Relaxed structures from a DFT study of the gas-phase oxidative addition PtCl2(CO) + Si2H6 → Pt(SiH3)2Cl2(CO)

They can include metastable forms and fragments. Learned potentials proposed many of the starting structures.

A free molecule (1 C, 2 Cl, 6 H, 1 O, 1 Pt and 2 Si atoms, singlet), relaxed in ωB97X-D3(BJ):
13
pbc="F F F"
Pt -0.707 -0.253 -0.853
C -1.514 1.403 -0.4
O -1.994 2.39 -0.137
Cl 0.303 -2.217 -1.402
Cl -2.308 -0.466 -2.551
Si -0.257 -0.764 1.408
H 0.626 -1.927 1.6
H 0.233 0.401 2.191
H -1.65 -1.072 1.826
Si 1.489 0.487 -0.44
H 1.428 1.873 0.09
H 2.051 0.49 -1.808
H 2.3 -0.346 0.475

The reactants' complex (1 C, 2 Cl, 6 H, 1 O, 1 Pt and 2 Si atoms, singlet), relaxed in ωB97X-D3(BJ):
13
pbc="F F F"
Pt 0.474 -1.07 0.994
C -1.209 -1.843 1.397
O -2.212 -2.308 1.625
Cl 1.092 -3.112 0.116
Cl 2.496 -0.133 0.486
Si 0.134 0.936 -1.855
H -0.919 1.697 -2.583
H 0.057 -0.495 -2.234
H 1.467 1.501 -2.159
Si -0.28 1.142 0.429
H 0.215 0.189 1.944
H -1.726 1.216 0.767
H 0.412 2.281 1.073
